Relaxed structures: Pnma MoGe2(100) on Pm-3m LaZn(111)

4 cells of MoGe2(100) on 5 of LaZn(111), with [01-1] along [1-21]; the film is strained by +4.1% and −1.7% in the plane and −0.4% along its normal. The learned potential PET-MAD placed the film on the substrate, for up to three pairs of terminations. DFT then relaxed up to 6 Å on each side of the interface, with the rest of the substrate held and the rest of the film rigid, and the same atoms of each slab alone.

The interface (64 Ge, 30 La, 32 Mo and 30 Zn atoms), relaxed in r2SCAN+rVV10:
156
Lattice="0 9.1523 0 -13.2102 -4.5761 0 0 0 38.4" pbc="T T F"
La -10.575 -0.012 7.13
La -5.291 -0.012 7.13
La -7.933 4.564 7.13
La -2.649 4.564 7.13
La -0.007 9.14 7.13
Zn -7.932 -1.535 8.024
Zn -10.574 3.041 8.024
Zn -5.29 3.041 8.024
Zn -0.006 3.041 8.024
Zn -2.648 7.617 8.024
La -10.57 -3.054 9.139
La -7.928 1.523 9.139
La -2.644 1.523 9.139
La -5.286 6.099 9.139
La -0.002 6.099 9.139
Zn -10.571 0 10.164
Zn -5.287 0 10.164
Zn -0.003 -0.001 10.164
Zn -7.929 4.576 10.164
Zn -2.645 4.576 10.164
La -7.933 -1.527 11.268
La -10.575 3.049 11.268
La -5.291 3.049 11.268
La -0.007 3.049 11.268
La -2.649 7.625 11.268
Zn -10.568 -3.051 12.317
Zn -7.926 1.525 12.317
Zn -2.642 1.525 12.317
Zn -5.284 6.101 12.317
Zn 0 6.101 12.317
La -10.568 0 13.395
La -5.284 0 13.395
La 0 0 13.395
La -7.926 4.576 13.395
La -2.642 4.576 13.395
Zn -5.36 2.951 14.351
Zn -0.009 3.044 14.542
Zn -2.715 7.793 14.527
Zn -7.699 -1.646 14.629
Zn -10.471 3.013 14.606
La -10.495 -3.02 15.287
La -7.867 1.358 15.462
La -0.015 6.151 15.484
La -5.096 5.734 15.574
La -2.81 1.967 15.768
Zn -8.146 4.282 16.43
Zn -5.348 -0.425 16.506
Zn -10.306 -0.034 16.524
Zn -12.962 -4.268 16.56
La -2.421 -0.615 17.695
Zn -2.381 5.212 17.661
La -7.865 -2.135 17.804
La -12.852 -1.242 17.939
La -10.765 2.875 17.855
Zn -10.846 -3.38 18.305
Zn -4.742 6.858 18.294
La -6.334 2.407 18.463
Zn -9.446 0.515 18.928
Zn -3.165 3.165 18.905
Zn -0.185 5.998 18.981
Ge -13.049 4.098 19.288
Ge -9.061 4.44 19.735
Ge -6.019 5.397 19.812
Ge -2.699 6.598 19.906
Ge -10.482 -1.554 20.037
Ge -3.979 0.821 20.002
Ge -0.909 1.85 20.109
Ge -7.268 -0.318 20.158
Mo -11.622 -3.7 20.904
Mo -5.028 -1.423 20.89
Mo -11.541 0.737 20.885
Mo -1.687 4.266 20.923
Mo -8.274 -2.588 21.01
Mo -1.772 -0.309 21.003
Mo -8.313 1.961 20.955
Mo -4.969 3.111 21.012
Ge -10.709 3.098 21.421
Ge -4.035 5.387 21.625
Ge -0.601 6.581 21.553
Ge -7.314 4.218 21.682
Ge -12.603 -1.346 22.013
Ge -9.296 -0.21 22.064
Ge -6.017 0.982 22.055
Ge -2.729 2.104 22.068
Ge -10.054 -2.868 22.913
Ge -6.753 -1.703 22.924
Ge -3.502 -0.557 22.917
Ge -0.154 0.581 22.889
Ge -12.002 1.859 23.291
Ge -8.821 3.003 23.298
Ge -2.09 5.313 23.292
Ge -5.439 4.152 23.376
Mo -11.08 4.149 24.039
Mo -11.071 -0.427 24.054
Mo -7.768 0.725 24.066
Mo -4.47 1.862 24.078
Mo -1.154 3.011 24.051
Mo -7.773 5.29 24.073
Mo -4.467 6.442 24.052
Mo -1.154 7.582 24.052
Ge -12.052 -2.701 24.753
Ge -8.749 -1.556 24.767
Ge -5.447 -0.412 24.771
Ge -2.136 0.728 24.76
Ge -10.052 1.72 25.237
Ge -6.749 2.864 25.237
Ge -3.446 4.008 25.237
Ge -0.144 5.152 25.237
Ge -12.621 3.251 26.033
Ge -9.318 4.395 26.033
Ge -6.016 5.539 26.033
Ge -2.713 6.683 26.033
Ge -10.616 -1.481 26.475
Ge -7.313 -0.338 26.475
Ge -4.011 0.806 26.475
Ge -0.708 1.951 26.475
Mo -11.592 -3.767 27.162
Mo -8.29 -2.623 27.162
Mo -4.987 -1.479 27.162
Mo -1.685 -0.335 27.162
Mo -11.596 0.804 27.186
Mo -8.293 1.948 27.186
Mo -4.99 3.092 27.186
Mo -1.688 4.236 27.186
Ge -10.627 3.088 27.906
Ge -7.324 4.232 27.906
Ge -4.021 5.376 27.906
Ge -0.719 6.52 27.906
Ge -12.623 -1.341 28.4
Ge -9.321 -0.197 28.4
Ge -6.018 0.947 28.4
Ge -2.716 2.091 28.4
Ge -10.029 -2.894 29.179
Ge -6.726 -1.75 29.179
Ge -3.424 -0.606 29.179
Ge -0.121 0.538 29.179
Ge -12.053 1.855 29.61
Ge -8.751 2.999 29.61
Ge -5.448 4.143 29.61
Ge -2.146 5.287 29.61
Mo -11.065 4.13 30.225
Mo -7.762 5.274 30.225
Mo -4.46 6.418 30.225
Mo -1.157 7.563 30.225
Mo -11.074 -0.439 30.304
Mo -7.771 0.705 30.304
Mo -4.469 1.849 30.304
Mo -1.166 2.993 30.304
Ge -12.041 -2.73 31.055
Ge -8.738 -1.586 31.055
Ge -5.436 -0.442 31.055
Ge -2.133 0.702 31.055
Ge -10.174 1.842 31.343
Ge -6.872 2.986 31.343
Ge -3.569 4.13 31.343
Ge -0.267 5.274 31.343

The strained slab of Pnma MoGe2(100) alone (64 Ge and 32 Mo atoms), relaxed in r2SCAN+rVV10:
96
Lattice="0 9.1523 0 -13.2102 -4.5761 0 0 0 25.6" pbc="T T F"
Ge -12.473 3.145 7.038
Ge -9.171 4.29 7.038
Ge -5.869 5.434 7.039
Ge -2.566 6.578 7.038
Ge -10.612 -1.458 7.338
Ge -7.309 -0.314 7.338
Ge -4.007 0.83 7.338
Ge -0.704 1.974 7.338
Mo -11.587 -3.749 8.12
Mo -8.284 -2.605 8.12
Mo -4.981 -1.461 8.12
Mo -1.679 -0.317 8.12
Mo -11.575 0.833 8.156
Mo -8.272 1.977 8.156
Mo -4.97 3.121 8.156
Mo -1.667 4.265 8.156
Ge -10.574 3.102 8.793
Ge -7.271 4.246 8.793
Ge -3.969 5.39 8.793
Ge -0.666 6.534 8.793
Ge -12.607 -1.302 9.217
Ge -9.304 -0.158 9.217
Ge -6.002 0.986 9.217
Ge -2.699 2.13 9.217
Ge -10.031 -2.857 10.035
Ge -6.729 -1.714 10.035
Ge -3.426 -0.569 10.035
Ge -0.124 0.575 10.035
Ge -12.002 1.858 10.526
Ge -8.7 3.003 10.526
Ge -5.397 4.146 10.526
Ge -2.095 5.29 10.526
Mo -11.046 -0.428 11.238
Mo -7.743 0.716 11.238
Mo -4.441 1.86 11.238
Mo -1.138 3.004 11.238
Mo -11.046 4.155 11.228
Mo -7.743 5.299 11.228
Mo -4.44 6.443 11.228
Mo -1.138 7.587 11.228
Ge -12.026 -2.71 11.931
Ge -8.724 -1.566 11.931
Ge -5.421 -0.422 11.931
Ge -2.119 0.722 11.931
Ge -10.026 1.715 12.413
Ge -6.723 2.859 12.413
Ge -3.421 4.003 12.413
Ge -0.118 5.147 12.413
Ge -12.595 3.245 13.21
Ge -9.292 4.389 13.21
Ge -5.99 5.533 13.21
Ge -2.687 6.677 13.21
Ge -10.59 -1.487 13.651
Ge -7.287 -0.343 13.651
Ge -3.985 0.801 13.651
Ge -0.682 1.945 13.651
Mo -11.566 -3.772 14.338
Mo -8.264 -2.628 14.338
Mo -4.961 -1.484 14.338
Mo -1.659 -0.34 14.338
Mo -11.57 0.799 14.362
Mo -8.267 1.942 14.362
Mo -4.965 3.087 14.362
Mo -1.662 4.231 14.362
Ge -10.601 3.083 15.082
Ge -7.298 4.227 15.082
Ge -3.995 5.371 15.082
Ge -0.693 6.515 15.082
Ge -12.597 -1.346 15.576
Ge -9.295 -0.202 15.576
Ge -5.992 0.942 15.576
Ge -2.689 2.086 15.576
Ge -10.003 -2.9 16.355
Ge -6.7 -1.756 16.355
Ge -3.398 -0.612 16.355
Ge -0.095 0.532 16.355
Ge -12.027 1.85 16.786
Ge -8.725 2.994 16.786
Ge -5.422 4.138 16.786
Ge -2.12 5.282 16.786
Mo -11.039 4.125 17.402
Mo -7.736 5.269 17.402
Mo -4.434 6.413 17.402
Mo -1.131 7.557 17.402
Mo -11.048 -0.445 17.48
Mo -7.745 0.699 17.48
Mo -4.443 1.843 17.48
Mo -1.14 2.987 17.48
Ge -12.015 -2.735 18.231
Ge -8.712 -1.591 18.231
Ge -5.41 -0.447 18.231
Ge -2.107 0.697 18.231
Ge -10.148 1.837 18.519
Ge -6.846 2.981 18.519
Ge -3.543 4.125 18.519
Ge -0.241 5.269 18.519

The interface (64 Ge, 30 La, 32 Mo and 30 Zn atoms), relaxed in r2SCAN+rVV10:
156
Lattice="0 9.1523 0 -13.2102 -4.5761 0 0 0 38.4" pbc="T T F"
Zn -7.933 -1.532 7.049
Zn -10.575 3.044 7.049
Zn -5.29 3.044 7.049
Zn -0.006 3.044 7.049
Zn -2.648 7.62 7.049
La -10.574 -3.059 7.602
La -7.932 1.517 7.602
La -2.648 1.517 7.602
La -5.29 6.093 7.602
La -0.006 6.093 7.602
Zn -10.575 -0.008 8.645
Zn -5.291 -0.008 8.645
Zn -7.933 4.568 8.645
Zn -2.649 4.568 8.645
Zn -0.007 9.145 8.645
La -7.932 -1.528 9.951
La -10.574 3.049 9.951
La -5.29 3.049 9.951
La -0.006 3.049 9.951
La -2.648 7.625 9.951
Zn -10.569 -3.049 10.865
Zn -7.926 1.527 10.865
Zn -2.643 1.527 10.865
Zn -5.285 6.103 10.865
Zn 0 6.103 10.865
La -10.568 0 11.985
La -5.284 0 11.985
La 0 0 11.985
La -7.926 4.576 11.985
La -2.642 4.576 11.985
Zn -7.926 -1.525 13.064
Zn -10.568 3.051 13.064
Zn -5.284 3.051 13.064
Zn 0 3.051 13.064
Zn -2.642 7.627 13.064
La -2.623 1.439 14.145
La -5.532 6.156 14.203
La -10.421 -2.971 14.343
La -8.127 1.434 14.287
La -12.906 1.532 14.261
Zn -12.998 4.537 15.055
Zn -2.595 4.664 15.087
Zn -5.506 -0.07 15.246
Zn -8.134 4.447 15.629
Zn -10.651 3.269 15.652
La -5.199 3.253 15.925
La -0.027 3.248 16.03
La -2.455 7.564 16.096
Zn -10.37 0.283 16.212
Zn -7.095 1.039 17.109
Zn -2.729 2.125 17.226
Zn -5.168 6.161 17.176
La -8.165 -1.865 17.609
La -0.053 0.843 18.005
La -4.388 -0.208 18.095
Zn -11.086 -1.502 18.283
La -9.22 2.898 18.414
La -12.288 1.472 18.679
La -2.542 4.932 18.664
La -5.798 3.553 18.967
Ge -1.763 7.839 19.733
Ge -8.318 5.463 19.949
Ge -5.104 6.614 19.903
Ge -13.088 -1.448 20.014
Ge -9.625 -0.263 20.011
Ge -6.625 0.746 19.954
Ge -3.038 1.934 20.018
Ge -11.574 4.264 20.008
Mo -10.674 -2.587 20.922
Mo -7.399 -1.457 21.024
Mo -0.779 0.84 21.027
Mo -4.106 -0.289 21.051
Mo -0.772 5.378 21.14
Mo -10.647 1.946 21.171
Mo -7.405 3.068 21.19
Mo -4.047 4.235 21.194
Ge -13.02 3.082 21.74
Ge -9.679 4.246 21.746
Ge -3.073 6.564 21.691
Ge -6.398 5.379 21.773
Ge -11.684 -0.255 22.088
Ge -5.085 2.017 22.134
Ge -1.775 3.188 22.14
Ge -8.389 0.886 22.168
Ge -12.422 -2.859 22.963
Ge -9.159 -1.712 22.967
Ge -5.862 -0.566 22.993
Ge -2.527 0.578 22.997
Ge -11.135 3.006 23.476
Ge -7.82 4.15 23.505
Ge -4.502 5.319 23.481
Ge -1.228 6.439 23.471
Mo -10.155 0.704 24.178
Mo -6.85 1.845 24.184
Mo -3.542 2.997 24.172
Mo -0.228 4.136 24.166
Mo -10.152 5.301 24.167
Mo -6.857 6.441 24.179
Mo -3.545 7.591 24.182
Mo -0.243 8.729 24.178
Ge -11.134 -1.566 24.867
Ge -7.837 -0.426 24.877
Ge -4.528 0.724 24.871
Ge -1.219 1.871 24.87
Ge -12.433 1.706 25.356
Ge -9.13 2.85 25.356
Ge -5.828 3.994 25.356
Ge -2.525 5.138 25.356
Ge -11.7 4.38 26.152
Ge -8.397 5.524 26.152
Ge -5.095 6.668 26.152
Ge -1.792 7.812 26.152
Ge -12.997 -1.496 26.594
Ge -9.695 -0.352 26.594
Ge -6.392 0.792 26.594
Ge -3.09 1.936 26.594
Mo -10.671 -2.637 27.281
Mo -7.369 -1.493 27.281
Mo -4.066 -0.349 27.281
Mo -0.764 0.795 27.281
Mo -10.674 1.934 27.305
Mo -7.372 3.078 27.305
Mo -4.069 4.222 27.305
Mo -0.767 5.366 27.305
Ge -13.008 3.074 28.025
Ge -9.705 4.218 28.025
Ge -6.403 5.362 28.025
Ge -3.1 6.506 28.025
Ge -11.702 -0.211 28.519
Ge -8.399 0.933 28.519
Ge -5.097 2.077 28.519
Ge -1.794 3.221 28.519
Ge -12.41 -2.909 29.298
Ge -9.108 -1.764 29.298
Ge -5.805 -0.621 29.298
Ge -2.503 0.524 29.298
Ge -11.132 2.985 29.729
Ge -7.83 4.129 29.729
Ge -4.527 5.273 29.729
Ge -1.225 6.417 29.729
Mo -10.144 5.26 30.345
Mo -6.841 6.404 30.345
Mo -3.538 7.548 30.345
Mo -0.236 8.692 30.345
Mo -10.153 0.69 30.423
Mo -6.85 1.835 30.423
Mo -3.548 2.978 30.423
Mo -0.245 4.122 30.423
Ge -11.12 -1.6 31.174
Ge -7.817 -0.456 31.174
Ge -4.515 0.688 31.174
Ge -1.212 1.832 31.174
Ge -12.556 1.828 31.462
Ge -9.253 2.972 31.462
Ge -5.951 4.116 31.462
Ge -2.648 5.26 31.462
